Relaxed crystal structures

ScPd4Au3 (I4/mmm), relaxed in r2SCAN:
{"group": "I4/mmm", "cell": {"a": 4.131, "c": 15.26}, "sites": [["Sc", "2a", 0, 0, 0], ["Pd", "8g", 0, 0.5, 0.1228], ["Au", "2b", 0, 0, 0.5], ["Au", "4e", 0, 0, 0.2521]]}

Pd4Au3Pb (Fmmm), relaxed in r2SCAN:
{"group": "Fmmm", "cell": {"a": 5.997, "b": 7.534, "c": 11.967}, "sites": [["Pd", "16j", 0.25, 0.25, 0.1257], ["Au", "4a", 0, 0, 0], ["Au", "8i", 0, 0, 0.2443], ["Pb", "4b", 0, 0, 0.5]]}

Pd4Au3Bi (I4/mmm), relaxed in r2SCAN:
{"group": "I4/mmm", "cell": {"a": 4.806, "c": 11.886}, "sites": [["Pd", "8g", 0, 0.5, 0.1257], ["Au", "2a", 0, 0, 0], ["Au", "4e", 0, 0, 0.243], ["Bi", "2b", 0, 0, 0.5]]}

TiPd4In3 (I4/mmm), relaxed in r2SCAN:
{"group": "I4/mmm", "cell": {"a": 4.594, "c": 12.84}, "sites": [["Ti", "2a", 0, 0, 0], ["Pd", "8g", 0, 0.5, 0.1194], ["In", "2b", 0, 0, 0.5], ["In", "4e", 0, 0, 0.2473]]}

ScRh4Cd3 (I4/mmm), relaxed in r2SCAN:
{"group": "I4/mmm", "cell": {"a": 4.497, "c": 12.835}, "sites": [["Sc", "2a", 0, 0, 0], ["Rh", "8g", 0, 0.5, 0.1236], ["Cd", "2b", 0, 0, 0.5], ["Cd", "4e", 0, 0, 0.2506]]}

ScPd4In3 (I4/mmm), relaxed in r2SCAN:
{"group": "I4/mmm", "cell": {"a": 4.591, "c": 13.227}, "sites": [["Sc", "2a", 0, 0, 0], ["Pd", "8g", 0, 0.5, 0.1249], ["In", "2b", 0, 0, 0.5], ["In", "4e", 0, 0, 0.2504]]}
